Relaxed structures from a DFT study of the Ga vacancy at the Ga core of the 90° Shockley partial in GaAs (F-43m)

They can include metastable forms and reference structures, such as a clean host or a free molecule. Learned potentials proposed many of the starting structures, and made any amorphous part.

The defect in the dipole's cell (As288Ga287, charge +3), relaxed in r2SCAN:
575
Lattice="19.6274 -19.6999 0.0151 21.968 19.6999 -0.0305 0 0 16.0337" pbc="T T T"
Ga 18.007 -12.711 0.008
Ga 24.93 -12.691 0.016
As 10.98 -10.278 0.016
As 17.968 -10.251 0.011
As 24.891 -10.245 0.008
Ga 13.305 -9.422 0.01
Ga 20.287 -9.434 0.009
Ga 27.187 -9.424 0.007
As 20.314 -6.975 0.012
As 27.2 -6.979 0.008
As 13.33 -6.938 0.009
Ga 22.632 -6.154 0.009
Ga 29.504 -6.185 0.024
Ga 15.678 -6.141 0.015
As 15.768 -3.675 0.029
As 22.741 -3.694 0.008
As 29.559 -3.731 0.013
Ga 18.134 -2.874 0.018
Ga 25.062 -2.863 -0.001
As 18.393 -0.421 0.043
Ga 20.758 0.419 0.011
Ga 8.365 0.568 0.049
As 35.461 2.821 -0.005
As 21.095 2.863 0.006
As 14.195 2.964 0.019
Ga 16.54 3.698 0.006
Ga 23.442 3.703 -0.002
As 16.661 6.147 0.011
As 30.597 6.088 0.025
As 23.567 6.159 -0.001
Ga 32.938 6.933 -0.007
Ga 12.154 7.045 0.001
Ga 18.969 6.967 0.001
Ga 25.904 6.97 -0.001
As 19.011 9.421 0.003
As 25.954 9.437 -0.007
As 12.144 9.46 -0.003
Ga 14.443 10.236 0.033
Ga 21.314 10.253 -0.009
Ga 28.285 10.257 0.002
As 21.29 12.713 -0.017
As 28.287 12.737 -0.019
Ga 16.702 13.476 -0.011
Ga 23.596 13.534 -0.024
Ga 13.693 0.563 0.066
Ga 30.581 3.604 0.08
Ga 9.954 3.874 0.117
As 14.414 12.669 0.071
Ga 31.875 -3.008 0.214
As 32.438 -0.621 0.719
As 34.737 -0.615 1.73
As 28.772 -0.474 1.946
Ga 24.276 0.423 1.936
Ga 39.323 0.432 1.944
As 22.037 19.277 1.938
As 17.013 -16.819 1.997
Ga 19.316 -15.986 1.999
As 19.186 -13.535 2.004
As 26.086 -13.525 2.006
Ga 14.473 -12.756 2.012
Ga 21.487 -12.713 2.004
As 14.463 -10.272 2.013
As 21.444 -10.26 2.007
As 28.313 -10.234 2.012
Ga 30.62 -9.478 2.014
Ga 9.811 -9.431 2.02
Ga 16.795 -9.437 2.016
Ga 23.745 -9.434 2.009
As 30.608 -7.057 2.014
As 16.824 -6.965 2.025
As 23.765 -6.982 2.009
As 9.824 -6.939 2.01
Ga 19.162 -6.155 2.017
Ga 26.068 -6.166 2.007
Ga 12.15 -6.063 1.999
As 5.057 -3.688 1.998
As 19.268 -3.693 2.025
As 26.153 -3.712 2.001
As 12.159 -3.569 1.99
Ga 35.114 -3.032 2.003
Ga 7.388 -2.864 1.997
Ga 21.61 -2.866 2.007
Ga 28.46 -2.929 2.014
Ga 14.559 -2.848 2.015
As 7.157 -0.388 1.965
As 14.783 -0.383 2.049
As 21.903 -0.416 1.992
Ga 4.721 0.441 1.972
Ga 17.224 0.427 2.027
As 10.947 2.732 1.981
As 4.304 2.875 1.986
As 17.625 2.859 2.013
As 24.605 2.865 1.988
Ga 34.162 3.56 2
Ga 6.568 3.729 1.991
Ga 19.962 3.688 2.003
Ga 26.988 3.658 1.995
Ga 13.063 3.831 2.008
As 20.095 6.143 2.005
As 27.073 6.126 1.996
As 34.103 6.058 1.988
As 13.254 6.246 2.01
Ga 29.426 6.919 2.033
Ga 8.726 7.042 1.994
Ga 15.558 6.99 2.016
Ga 22.414 6.976 2
As 15.582 9.426 2.029
As 22.465 9.436 1.997
As 29.456 9.407 2.007
Ga 17.873 10.245 2.007
Ga 24.783 10.256 1.992
As 17.844 12.693 2.003
As 24.771 12.721 1.982
Ga 20.131 13.525 1.988
Ga 27.091 13.543 1.982
As 20.033 15.981 1.971
Ga 22.317 16.815 1.961
Ga 32.896 -6.286 2.119
As 31.706 2.764 2.132
As 32.858 -3.858 2.241
Ga 31.024 0.393 2.446
As 10.995 -0.229 3.795
As 3.548 -0.429 3.942
As 38.113 -0.429 3.886
Ga 27.617 0.4 3.9
Ga 35.716 0.413 3.863
Ga 9.976 3.848 3.874
As 20.479 -16.826 3.998
Ga 22.763 -15.99 3.998
As 15.685 -13.548 4.008
As 22.639 -13.543 4.005
Ga 18.005 -12.72 4.005
Ga 24.925 -12.717 4.004
As 10.978 -10.289 4.019
As 17.971 -10.261 4.011
As 24.874 -10.273 4.011
Ga 27.16 -9.453 4.012
Ga 13.298 -9.415 4.012
Ga 20.289 -9.441 4.01
As 20.318 -6.983 4.012
As 27.155 -7.027 4.014
As 13.314 -6.923 4.007
Ga 29.466 -6.319 4.017
Ga 22.632 -6.157 4.01
Ga 8.64 -6.108 4.014
Ga 15.66 -6.113 4.026
As 29.455 -3.909 4.003
As 36.254 -3.76 4.024
As 22.737 -3.701 4.006
As 8.625 -3.618 4.008
As 15.726 -3.636 4.038
Ga 3.823 -2.893 3.991
Ga 18.106 -2.858 4.02
Ga 25.054 -2.877 4.001
Ga 10.977 -2.709 4.021
As 18.346 -0.404 4.039
As 25.308 -0.424 3.973
Ga 1.197 0.425 3.955
Ga 20.751 0.419 4
Ga 8.225 0.548 3.955
Ga 13.673 0.547 4.036
As 28.131 2.82 4.021
As 14.205 2.949 3.985
As 21.097 2.861 3.999
As 35.433 2.853 3.985
As 7.724 2.952 3.999
Ga 16.541 3.702 4.019
Ga 23.446 3.69 3.991
Ga 37.772 3.695 3.964
As 23.568 6.15 3.997
As 16.66 6.153 4.022
As 9.864 6.264 4.001
Ga 32.937 6.918 4.002
Ga 18.968 6.966 4.01
Ga 25.904 6.963 3.997
Ga 12.145 7.058 4.012
As 19.01 9.417 4.007
As 25.951 9.431 3.994
As 12.137 9.476 4.019
Ga 14.449 10.215 4.041
Ga 21.311 10.249 4.001
Ga 28.282 10.251 4.003
As 21.285 12.707 3.992
As 28.281 12.732 3.988
Ga 16.701 13.491 4.014
Ga 23.588 13.526 3.984
As 23.49 15.985 3.968
Ga 18.873 16.819 3.967
Ga 30.563 3.597 4.127
As 30.589 6.08 4.067
As 14.432 12.64 4.08
Ga 31.666 -3.034 4.244
As 31.141 -0.634 4.771
As 28.831 -0.619 5.759
As 34.796 -0.479 5.914
As 7.006 -0.407 5.902
Ga 4.64 0.433 5.934
Ga 39.279 0.42 5.899
As 22.016 19.279 5.911
As 16.984 -16.827 6
Ga 19.294 -15.995 5.998
As 19.172 -13.543 6.01
As 26.071 -13.517 6.011
Ga 14.513 -12.716 6.016
Ga 21.475 -12.72 6.007
As 21.434 -10.267 6.015
As 14.484 -10.247 6.011
As 28.31 -10.226 6.018
Ga 30.614 -9.456 6.038
Ga 9.81 -9.444 6.025
Ga 16.812 -9.428 6.013
Ga 23.734 -9.443 6.011
As 9.815 -6.955 6.018
As 16.84 -6.964 6.01
As 23.751 -6.994 6.016
As 30.607 -7.032 6.043
Ga 19.173 -6.152 6.013
Ga 26.053 -6.193 6.019
Ga 12.147 -6.086 6.017
As 5.015 -3.714 6.002
As 19.279 -3.693 6.007
As 26.114 -3.749 6.015
As 12.169 -3.587 6.012
Ga 28.416 -3.022 5.988
Ga 7.325 -2.876 5.982
Ga 21.618 -2.867 6.007
Ga 35.093 -2.94 6.012
As 21.892 -0.416 5.998
Ga 17.178 0.44 6.046
Ga 24.237 0.433 5.987
Ga 10.874 0.614 6.001
As 4.283 2.875 5.982
As 17.65 2.868 6.017
As 24.581 2.873 6.003
As 10.961 3.028 5.997
Ga 6.543 3.739 5.988
Ga 19.982 3.688 6.006
Ga 26.95 3.682 5.996
Ga 34.245 3.677 6.03
Ga 13.259 3.809 6.04
As 20.105 6.146 6.011
As 27.058 6.141 6.008
As 34.159 6.137 6.004
As 13.263 6.234 6.016
Ga 29.408 6.942 6.043
Ga 8.71 7.048 5.989
Ga 15.568 6.996 6.033
Ga 22.421 6.97 6.003
As 15.583 9.43 6.046
As 22.464 9.429 6.004
As 29.446 9.417 6.015
Ga 17.88 10.236 6.013
Ga 24.781 10.242 5.999
As 17.852 12.679 6.007
As 24.757 12.706 5.99
Ga 20.131 13.532 5.994
Ga 27.073 13.519 5.987
As 20.028 15.989 5.977
Ga 22.312 16.819 5.968
Ga 32.906 -6.275 6.093
Ga 14.559 -2.78 6.052
As 14.705 -0.305 6.138
As 31.911 2.818 6.146
As 32.875 -3.844 6.17
Ga 32.561 0.44 6.45
As 25.454 -0.418 7.931
As 38.269 -0.433 7.949
Ga 27.862 0.415 7.892
Ga 35.957 0.387 7.871
As 20.46 -16.828 8
Ga 22.742 -15.989 7.993
As 15.691 -13.542 8.022
As 22.635 -13.538 8.01
Ga 18.009 -12.715 8.02
Ga 24.914 -12.684 8
As 10.979 -10.284 8.032
As 17.971 -10.254 8.02
As 24.885 -10.24 8.015
Ga 13.307 -9.434 8.018
Ga 20.288 -9.435 8.02
Ga 27.18 -9.416 8.02
As 13.338 -6.952 8.001
As 20.316 -6.975 8.02
As 27.198 -6.973 8.026
Ga 8.593 -6.182 8.02
Ga 22.633 -6.152 8.02
Ga 29.504 -6.184 8.04
Ga 15.683 -6.142 8.013
As 36.246 -3.783 8.001
As 8.516 -3.717 8.005
As 15.784 -3.674 7.999
As 22.741 -3.69 8.014
As 29.56 -3.729 8.031
Ga 3.821 -2.892 8.005
Ga 10.842 -2.887 7.98
Ga 18.147 -2.867 8.014
Ga 25.061 -2.86 8.011
As 10.167 -0.471 7.999
As 3.523 -0.428 7.951
As 18.413 -0.415 7.997
Ga 1.157 0.419 7.962
Ga 20.768 0.421 7.991
Ga 7.905 0.472 7.977
As 28.164 2.85 7.979
As 35.463 2.819 8.012
As 7.656 2.917 7.998
As 21.102 2.864 8.014
As 14.366 3.02 8.044
Ga 23.444 3.699 8.009
Ga 37.777 3.702 7.994
Ga 16.648 3.773 8.035
Ga 9.876 3.864 7.992
As 30.594 6.085 8.041
As 16.709 6.203 8.035
As 23.564 6.152 8.013
As 9.843 6.274 7.996
Ga 32.937 6.928 8.01
Ga 12.146 7.037 8.016
Ga 19.006 7.001 8.02
Ga 25.898 6.957 8.014
As 19.026 9.445 8.021
As 25.939 9.418 8.009
As 12.138 9.455 8.017
Ga 28.266 10.224 8.019
Ga 21.324 10.264 8.009
As 21.289 12.72 8.001
As 28.243 12.691 8
Ga 16.702 13.477 8.006
Ga 23.591 13.532 7.994
As 23.487 15.992 7.98
Ga 18.873 16.802 7.987
Ga 30.578 3.602 8.096
Ga 14.44 10.234 8.05
As 14.414 12.668 8.089
Ga 31.877 -3.008 8.231
Ga 13.84 0.65 8.313
As 32.441 -0.62 8.738
Ga 11.646 0.721 9.461
As 34.742 -0.614 9.747
As 12.236 -3.597 9.936
Ga 24.278 0.425 9.945
As 11 3.023 9.95
Ga 6.479 3.779 9.95
As 17.012 -16.82 10.018
Ga 19.314 -15.987 10.017
As 19.184 -13.535 10.022
As 26.049 -13.491 10.007
Ga 14.476 -12.761 10.027
Ga 21.484 -12.712 10.019
As 14.467 -10.278 10.024
As 21.441 -10.258 10.023
As 28.305 -10.23 10.026
Ga 30.614 -9.476 10.029
Ga 9.815 -9.435 10.039
Ga 16.799 -9.442 10.025
Ga 23.741 -9.432 10.023
As 30.606 -7.056 10.031
As 16.832 -6.971 10.025
As 23.762 -6.979 10.024
As 9.831 -6.942 10.02
Ga 19.168 -6.156 10.025
Ga 26.064 -6.162 10.025
Ga 12.175 -6.094 9.99
As 5.015 -3.717 10.023
As 19.28 -3.693 10.024
As 26.148 -3.707 10.018
Ga 35.115 -3.033 10.021
Ga 7.339 -2.916 10.039
Ga 21.619 -2.862 10.017
Ga 28.456 -2.927 10.029
Ga 14.667 -2.839 10.009
As 28.764 -0.472 9.961
As 6.904 -0.45 9.989
As 21.91 -0.411 9.989
Ga 4.547 0.427 9.995
Ga 39.334 0.431 9.969
As 4.242 2.875 9.994
As 17.697 2.872 10.037
As 24.605 2.868 10.005
Ga 34.163 3.558 10.018
Ga 20.007 3.7 10.03
Ga 26.988 3.658 10.012
Ga 13.248 3.892 10.006
As 27.073 6.126 10.014
As 34.104 6.056 10.006
As 20.118 6.153 10.024
As 13.282 6.294 10.034
Ga 8.699 7.047 9.995
Ga 15.591 7.022 10.038
Ga 22.428 6.981 10.02
As 15.592 9.449 10.049
As 22.467 9.437 10.015
As 29.457 9.405 10.024
Ga 24.782 10.25 10.012
Ga 17.885 10.259 10.027
As 17.848 12.703 10.023
As 24.757 12.711 10.003
Ga 20.135 13.532 10.009
Ga 27.072 13.52 10.005
As 20.033 15.987 9.993
Ga 22.316 16.82 9.986
As 22.054 19.283 9.969
Ga 32.895 -6.286 10.136
As 15.13 -0.413 10.082
Ga 17.438 0.423 10.062
As 31.705 2.764 10.149
Ga 29.427 6.917 10.052
As 32.858 -3.858 10.258
Ga 31.019 0.394 10.461
As 11.55 -0.347 11.735
As 38.118 -0.427 11.909
Ga 27.611 0.401 11.918
Ga 35.72 0.414 11.882
As 20.471 -16.825 12.028
Ga 22.751 -15.984 12.029
As 15.686 -13.546 12.029
As 22.63 -13.54 12.029
Ga 18.007 -12.718 12.025
Ga 24.911 -12.706 12.029
As 10.982 -10.289 12.038
As 17.97 -10.257 12.03
As 24.868 -10.266 12.03
Ga 27.157 -9.454 12.031
Ga 13.306 -9.423 12.024
Ga 20.288 -9.438 12.029
As 20.314 -6.979 12.031
As 27.152 -7.026 12.03
As 13.33 -6.935 12.013
Ga 29.463 -6.317 12.033
Ga 22.63 -6.155 12.029
Ga 8.67 -6.08 12.024
Ga 15.682 -6.14 12.036
As 29.451 -3.907 12.019
As 36.253 -3.76 12.044
As 15.779 -3.672 12.041
As 22.732 -3.697 12.026
As 8.696 -3.567 12.01
Ga 3.821 -2.893 12.027
Ga 18.152 -2.866 12.036
Ga 25.05 -2.873 12.02
Ga 11.138 -2.801 11.978
As 3.541 -0.426 12.041
As 25.298 -0.42 11.993
Ga 1.189 0.426 12.016
Ga 13.971 0.432 12.045
Ga 20.833 0.419 12.039
Ga 7.62 0.649 11.983
As 28.129 2.821 12.04
As 14.26 2.896 11.995
As 21.123 2.867 12.033
As 35.435 2.853 12.004
As 7.615 3.035 11.979
Ga 16.571 3.701 12.028
Ga 23.462 3.698 12.018
Ga 37.775 3.697 11.986
Ga 9.908 3.832 11.955
As 16.676 6.152 12.038
As 23.58 6.157 12.02
As 9.842 6.255 11.99
Ga 32.938 6.918 12.02
Ga 18.981 6.969 12.026
Ga 25.914 6.971 12.017
Ga 12.135 7.055 12.031
As 19.016 9.421 12.026
As 25.962 9.441 12.013
As 12.127 9.474 12.035
Ga 21.315 10.252 12.02
Ga 28.295 10.265 12.02
As 21.287 12.709 12.013
As 28.303 12.751 12.003
Ga 16.699 13.491 12.034
Ga 23.59 13.528 12.007
As 23.488 15.987 11.993
Ga 18.872 16.82 11.989
As 18.478 -0.419 12.086
Ga 30.561 3.597 12.145
As 30.589 6.081 12.085
Ga 14.444 10.213 12.061
As 14.429 12.639 12.098
Ga 31.663 -3.034 12.26
As 31.135 -0.633 12.786
As 28.827 -0.62 13.776
Ga 10.981 0.686 13.795
As 34.791 -0.478 13.929
Ga 39.276 0.423 13.93
As 16.987 -16.823 14.025
Ga 19.298 -15.99 14.029
As 19.173 -13.538 14.035
As 26.07 -13.493 14.039
Ga 14.512 -12.711 14.036
Ga 21.477 -12.717 14.037
As 21.433 -10.264 14.037
As 14.482 -10.241 14.034
As 28.314 -10.233 14.032
Ga 9.816 -9.432 14.041
Ga 16.812 -9.428 14.037
Ga 23.735 -9.444 14.038
As 16.839 -6.965 14.041
As 23.749 -6.994 14.037
As 9.835 -6.937 14.03
Ga 19.173 -6.154 14.039
Ga 26.052 -6.194 14.038
Ga 12.176 -6.101 14.029
As 5.064 -3.687 14.016
As 19.281 -3.696 14.045
As 26.11 -3.75 14.033
As 12.238 -3.613 14.03
Ga 28.413 -3.023 14.005
Ga 7.397 -2.863 14.004
Ga 21.622 -2.867 14.037
Ga 35.09 -2.94 14.029
Ga 4.688 0.444 14.036
Ga 24.251 0.434 14.026
As 4.292 2.882 14.015
As 17.649 2.864 14.042
As 24.59 2.876 14.031
As 10.916 3.071 14.01
Ga 19.982 3.692 14.033
Ga 26.956 3.687 14.019
Ga 34.245 3.679 14.047
Ga 13.233 3.802 13.991
As 20.107 6.147 14.032
As 27.064 6.147 14.029
As 34.16 6.139 14.022
As 13.258 6.228 14.023
Ga 8.72 7.037 14.013
Ga 15.563 6.99 14.04
Ga 22.425 6.976 14.024
As 22.472 9.436 14.022
As 29.454 9.428 14.033
Ga 17.878 10.232 14.029
Ga 24.791 10.255 14.018
As 17.851 12.676 14.026
As 24.776 12.721 14.008
Ga 20.13 13.53 14.014
Ga 27.098 13.541 14.005
As 20.027 15.988 13.997
Ga 22.311 16.819 13.993
As 22.011 19.279 13.959
Ga 30.614 -9.452 14.056
As 30.605 -7.029 14.059
Ga 32.904 -6.274 14.111
Ga 14.627 -2.842 14.054
As 7.149 -0.379 14.098
As 14.889 -0.382 14.137
As 21.913 -0.417 14.055
Ga 17.298 0.426 14.076
Ga 6.536 3.776 14.051
Ga 29.412 6.95 14.062
As 15.581 9.424 14.062
As 32.872 -3.843 14.186
As 31.911 2.819 14.162
Ga 32.557 0.441 14.464
Ga 27.869 0.415 15.914
Ga 35.948 0.388 15.887
As 20.481 -16.822 16.027
Ga 22.769 -15.988 16.037
As 15.688 -13.538 16.041
As 22.647 -13.537 16.036
Ga 8.648 -6.11 16.034
As 36.244 -3.785 16.017
As 8.628 -3.619 16.019
Ga 3.849 -2.887 16.022
Ga 10.979 -2.735 15.979
As 3.567 -0.422 16.019
As 25.465 -0.421 15.961
As 38.254 -0.436 15.966
As 10.95 -0.235 15.993
Ga 1.18 0.426 15.997
As 28.169 2.85 15.998
As 7.726 2.948 16.017
Ga 37.774 3.706 16.013
As 9.864 6.279 16.016
As 23.506 15.996 15.993
Ga 18.869 16.801 16.004
